Relaxed structures from a DFT study of benzene adsorbed on fluorinated α-Al2O3(0001), with 15.3 bridging F per nm²

They can include metastable forms and reference structures, such as a clean host or a free molecule. Learned potentials proposed many of the starting structures, and made any amorphous part.

A slab (Al42C6F42H6O42), relaxed in r2SCAN+rVV10 with the first 28 atoms held:
138
Lattice="12.5758 0 0 -6.2879 10.891 0 0 0 27" pbc="T T F"
F 10.91 0.639 5
F 1.387 1.123 5.001
F 3.873 1.349 5.001
F 6.419 2.195 5.001
F 9.472 2.679 5
F -0.618 2.905 5
F 1.928 3.751 5
F 4.981 4.235 5
F 7.466 4.461 5
F -2.563 5.307 5
F 0.489 5.791 5
F 2.975 6.017 5
F 5.521 6.863 5
F -4.002 7.347 5
F -1.516 7.573 5
F 1.03 8.419 5.001
F 4.082 8.903 5
F 6.568 9.129 5
F -3.462 9.975 5
F -0.409 10.459 5
F 2.077 10.684 5
Al 5.391 1.038 5.824
Al 0.899 2.593 5.824
Al 8.984 4.149 5.824
Al 4.492 5.705 5.824
Al 0.001 7.261 5.824
Al -4.49 8.817 5.824
Al 3.594 10.373 5.824
Al 2.696 0.519 6.153
Al 10.78 2.075 6.152
Al 6.289 3.631 6.152
Al 1.797 5.186 6.152
Al -2.694 6.742 6.152
Al 5.39 8.298 6.152
Al 0.899 9.854 6.152
O 4.28 0.076 7.066
O 6.779 0.556 7.066
O 9.605 0.924 7.066
O -0.212 1.632 7.066
O 2.287 2.112 7.066
O 5.114 2.48 7.066
O 7.873 3.188 7.065
O 10.371 3.667 7.065
O 0.622 4.035 7.066
O 3.382 4.744 7.065
O 5.88 5.224 7.066
O 8.706 5.591 7.064
O -1.11 6.3 7.066
O 1.389 6.78 7.065
O 4.215 7.148 7.065
O 6.974 7.856 7.065
O -3.103 8.336 7.065
O -0.276 8.704 7.065
O 2.483 9.412 7.066
O 4.982 9.891 7.066
O -4.768 10.259 7.066
Al 0.001 0 7.88
Al 8.085 1.556 7.88
Al 3.594 3.112 7.88
Al -0.898 4.668 7.884
Al 7.188 6.224 7.879
Al 2.695 7.779 7.88
Al -1.795 9.335 7.881
Al 5.391 1.037 8.425
Al 0.899 2.594 8.425
Al 8.984 4.149 8.425
Al 4.493 5.705 8.425
Al 0 7.26 8.425
Al -4.49 8.817 8.425
Al 3.594 10.372 8.425
O 8.362 0.112 9.242
O 11.188 0.483 9.242
O 1.112 0.962 9.242
O 3.871 1.668 9.242
O 6.697 2.038 9.242
O 9.196 2.516 9.241
O -0.621 3.224 9.242
O 2.208 3.594 9.239
O 4.707 4.073 9.242
O 7.463 4.779 9.24
O -2.286 5.149 9.239
O 0.216 5.628 9.239
O 2.973 6.336 9.24
O 5.799 6.706 9.242
O 8.298 7.184 9.239
O -1.521 7.895 9.237
O 1.307 8.261 9.242
O 3.807 8.741 9.242
O 6.565 9.448 9.242
O -3.184 9.82 9.24
O -0.684 10.297 9.242
Al 2.696 0.519 10.162
Al 10.78 2.077 10.161
Al 6.29 3.631 10.162
Al 1.797 5.186 10.159
Al -2.694 6.743 10.16
Al 5.391 8.298 10.162
Al 0.898 9.853 10.163
Al 0 0.001 10.475
Al 8.086 1.556 10.475
Al 3.595 3.112 10.474
Al -0.897 4.671 10.484
Al 7.188 6.223 10.474
Al 2.695 7.779 10.474
Al -1.797 9.334 10.476
F 7.059 0.401 11.312
F 9.6 1.243 11.311
F -0.486 1.468 11.312
F 2.567 1.957 11.311
F 5.109 2.799 11.311
F 7.6 3.023 11.312
F -1.93 3.512 11.308
F 0.624 4.344 11.301
F 3.11 4.58 11.311
F 6.16 5.069 11.311
F 8.702 5.908 11.307
F -1.377 6.153 11.287
F 1.67 6.622 11.31
F 4.21 7.467 11.312
F 6.701 7.691 11.312
F -2.837 8.185 11.301
F -0.282 9.024 11.311
F 2.208 9.245 11.313
F 5.261 9.736 11.312
F -4.773 10.58 11.312
F -2.283 10.802 11.312
H 1.167 5.459 14.078
C 0.134 5.78 14.143
H 0.62 7.872 14.119
H -0.646 3.777 14.167
C -0.886 4.835 14.191
C -0.173 7.135 14.166
C -1.499 7.546 14.24
H 9.568 4.51 14.289
C -2.213 5.246 14.262
C -2.519 6.602 14.287
H -3.552 6.924 14.336
H -1.739 8.603 14.257

A slab (Al42C6F42H6O42), relaxed in r2SCAN+rVV10 with the first 28 atoms held:
138
Lattice="12.5758 0 0 -6.2879 10.891 0 0 0 27" pbc="T T F"
F 10.91 0.639 5
F 1.387 1.123 5.001
F 3.873 1.349 5.001
F 6.419 2.195 5.001
F 9.472 2.679 5
F -0.618 2.905 5
F 1.928 3.751 5
F 4.981 4.235 5
F 7.466 4.461 5
F -2.563 5.307 5
F 0.489 5.791 5
F 2.975 6.017 5
F 5.521 6.863 5
F -4.002 7.347 5
F -1.516 7.573 5
F 1.03 8.419 5.001
F 4.082 8.903 5
F 6.568 9.129 5
F -3.462 9.975 5
F -0.409 10.459 5
F 2.077 10.684 5
Al 5.391 1.038 5.824
Al 0.899 2.593 5.824
Al 8.984 4.149 5.824
Al 4.492 5.705 5.824
Al 0.001 7.261 5.824
Al -4.49 8.817 5.824
Al 3.594 10.373 5.824
Al 2.696 0.519 6.153
Al 10.78 2.075 6.152
Al 6.289 3.631 6.153
Al 1.797 5.187 6.152
Al -2.694 6.742 6.152
Al 5.39 8.298 6.152
Al 0.9 9.854 6.153
O 4.28 0.076 7.066
O 6.778 0.556 7.066
O 9.605 0.924 7.066
O -0.212 1.631 7.066
O 2.287 2.111 7.066
O 5.113 2.48 7.066
O 7.873 3.188 7.066
O 10.371 3.668 7.066
O 0.622 4.035 7.065
O 3.382 4.743 7.065
O 5.88 5.224 7.066
O 8.707 5.592 7.066
O -1.11 6.3 7.066
O 1.389 6.78 7.066
O 4.216 7.148 7.066
O 6.975 7.856 7.066
O -3.102 8.335 7.066
O -0.276 8.703 7.066
O 2.484 9.411 7.067
O 4.982 9.891 7.066
O -4.767 10.259 7.066
Al 0.001 0 7.88
Al 8.086 1.556 7.88
Al 3.593 3.112 7.88
Al -0.897 4.668 7.881
Al 7.187 6.224 7.88
Al 2.696 7.779 7.885
Al -1.795 9.335 7.88
Al 5.391 1.037 8.425
Al 0.899 2.593 8.425
Al 8.984 4.149 8.426
Al 4.492 5.705 8.425
Al 0.002 7.26 8.426
Al -4.49 8.816 8.426
Al 3.593 10.371 8.426
O 8.361 0.114 9.241
O 11.188 0.482 9.242
O 1.113 0.961 9.242
O 3.871 1.667 9.243
O 6.697 2.039 9.242
O 9.197 2.517 9.243
O -0.622 3.222 9.241
O 2.207 3.593 9.239
O 4.707 4.072 9.24
O 7.464 4.78 9.242
O -2.286 5.149 9.243
O 0.213 5.626 9.239
O 2.974 6.336 9.24
O 5.801 6.705 9.24
O 8.3 7.184 9.242
O -1.519 7.892 9.243
O 1.308 8.262 9.242
O 3.807 8.74 9.243
O 6.566 9.447 9.242
O -3.184 9.817 9.243
O -0.684 10.296 9.242
Al 2.696 0.519 10.163
Al 10.78 2.074 10.162
Al 6.289 3.631 10.162
Al 1.798 5.185 10.162
Al -2.692 6.741 10.163
Al 5.39 8.297 10.16
Al 0.9 9.853 10.161
Al 0.001 -0.001 10.475
Al 8.085 1.556 10.475
Al 3.594 3.112 10.474
Al -0.895 4.667 10.476
Al 7.188 6.224 10.475
Al 2.694 7.776 10.486
Al -1.795 9.335 10.476
F 7.057 0.402 11.312
F 9.599 1.243 11.312
F -0.486 1.467 11.312
F 2.567 1.957 11.312
F 5.108 2.8 11.312
F 7.599 3.024 11.312
F -1.925 3.512 11.312
F 0.619 4.343 11.303
F 3.112 4.581 11.304
F 6.159 5.069 11.312
F 8.701 5.911 11.313
F -1.383 6.134 11.313
F 1.654 6.619 11.293
F 4.216 7.462 11.306
F 6.702 7.692 11.311
F -2.822 8.18 11.314
F -0.281 9.024 11.312
F 2.214 9.256 11.305
F 5.261 9.735 11.313
F -4.773 10.578 11.312
F -2.282 10.802 11.313
H 3.176 8.697 14.112
H 4.331 6.511 14.211
C 3.249 6.553 14.247
C 1.21 7.836 14.226
C 2.599 7.782 14.189
H 0.704 8.793 14.175
C 2.509 5.381 14.346
H -0.612 6.704 14.347
C 0.471 6.663 14.322
H 3.016 4.424 14.39
C 1.121 5.435 14.383
H 0.546 4.519 14.457

A slab (Al42C6F42H6O42), relaxed in r2SCAN+rVV10 with the first 28 atoms held:
138
Lattice="12.5758 0 0 -6.2879 10.891 0 0 0 27" pbc="T T F"
F 10.91 0.639 5
F 1.387 1.123 5.001
F 3.873 1.349 5.001
F 6.419 2.195 5.001
F 9.472 2.679 5
F -0.618 2.905 5
F 1.928 3.751 5
F 4.981 4.235 5
F 7.466 4.461 5
F -2.563 5.307 5
F 0.489 5.791 5
F 2.975 6.017 5
F 5.521 6.863 5
F -4.002 7.347 5
F -1.516 7.573 5
F 1.03 8.419 5.001
F 4.082 8.903 5
F 6.568 9.129 5
F -3.462 9.975 5
F -0.409 10.459 5
F 2.077 10.684 5
Al 5.391 1.038 5.824
Al 0.899 2.593 5.824
Al 8.984 4.149 5.824
Al 4.492 5.705 5.824
Al 0.001 7.261 5.824
Al -4.49 8.817 5.824
Al 3.594 10.373 5.824
Al 2.696 0.519 6.153
Al 10.78 2.075 6.152
Al 6.289 3.631 6.153
Al 1.797 5.186 6.152
Al -2.694 6.742 6.152
Al 5.391 8.298 6.152
Al 0.899 9.854 6.152
O 4.28 0.076 7.066
O 6.778 0.556 7.066
O 9.604 0.924 7.066
O -0.211 1.632 7.066
O 2.287 2.112 7.066
O 5.114 2.48 7.066
O 7.873 3.188 7.066
O 10.371 3.667 7.066
O 0.622 4.036 7.066
O 3.381 4.744 7.066
O 5.88 5.224 7.066
O 8.706 5.591 7.066
O -1.109 6.3 7.066
O 1.389 6.78 7.066
O 4.215 7.147 7.065
O 6.975 7.856 7.066
O -3.102 8.336 7.065
O -0.276 8.704 7.066
O 2.483 9.412 7.066
O 4.981 9.892 7.065
O -4.767 10.26 7.066
Al 0.001 0 7.881
Al 8.085 1.557 7.881
Al 3.594 3.112 7.88
Al -0.898 4.668 7.88
Al 7.186 6.224 7.884
Al 2.696 7.78 7.88
Al -1.796 9.335 7.88
Al 5.391 1.038 8.426
Al 0.899 2.593 8.425
Al 8.983 4.15 8.426
Al 4.493 5.705 8.425
Al 0.002 7.261 8.425
Al -4.491 8.816 8.426
Al 3.594 10.373 8.425
O 8.362 0.113 9.243
O 11.188 0.485 9.24
O 1.113 0.963 9.242
O 3.87 1.668 9.243
O 6.697 2.039 9.243
O 9.197 2.518 9.243
O -0.62 3.225 9.242
O 2.206 3.594 9.243
O 4.705 4.072 9.242
O 7.463 4.781 9.243
O -2.283 5.15 9.24
O 0.215 5.629 9.242
O 2.972 6.336 9.241
O 5.799 6.705 9.24
O 8.3 7.184 9.24
O -1.518 7.892 9.241
O 1.307 8.262 9.243
O 3.806 8.74 9.239
O 6.564 9.452 9.238
O -3.184 9.818 9.242
O -0.684 10.297 9.243
Al 2.695 0.519 10.163
Al 10.78 2.075 10.162
Al 6.289 3.633 10.162
Al 1.798 5.187 10.162
Al -2.694 6.742 10.16
Al 5.39 8.299 10.161
Al 0.9 9.854 10.163
Al 0 -0.001 10.476
Al 8.085 1.557 10.476
Al 3.595 3.112 10.475
Al -0.896 4.668 10.474
Al 7.187 6.228 10.484
Al 2.697 7.779 10.475
Al -1.796 9.335 10.475
F 7.058 0.401 11.312
F 9.599 1.245 11.312
F -0.486 1.468 11.313
F 2.567 1.957 11.313
F 5.109 2.8 11.312
F 7.599 3.025 11.313
F -1.925 3.514 11.312
F 0.618 4.355 11.312
F 3.109 4.58 11.312
F 6.156 5.069 11.31
F 8.708 5.901 11.303
F -1.382 6.136 11.312
F 1.669 6.625 11.312
F 4.211 7.464 11.308
F 6.708 7.709 11.288
F -2.821 8.178 11.31
F -0.282 9.023 11.312
F 2.21 9.247 11.312
F 5.247 9.742 11.3
F -4.773 10.58 11.31
F -2.283 10.801 11.314
H -3.323 6.997 14.091
C -4.577 8.74 14.146
H -3.748 9.435 14.077
H 7.358 5.412 14.231
C 7.172 6.48 14.23
C 8.237 7.371 14.154
C 6.696 9.219 14.218
H 6.51 10.287 14.212
H 5.038 6.264 14.347
C 5.868 6.959 14.298
C 5.63 8.328 14.294
H 4.614 8.702 14.341
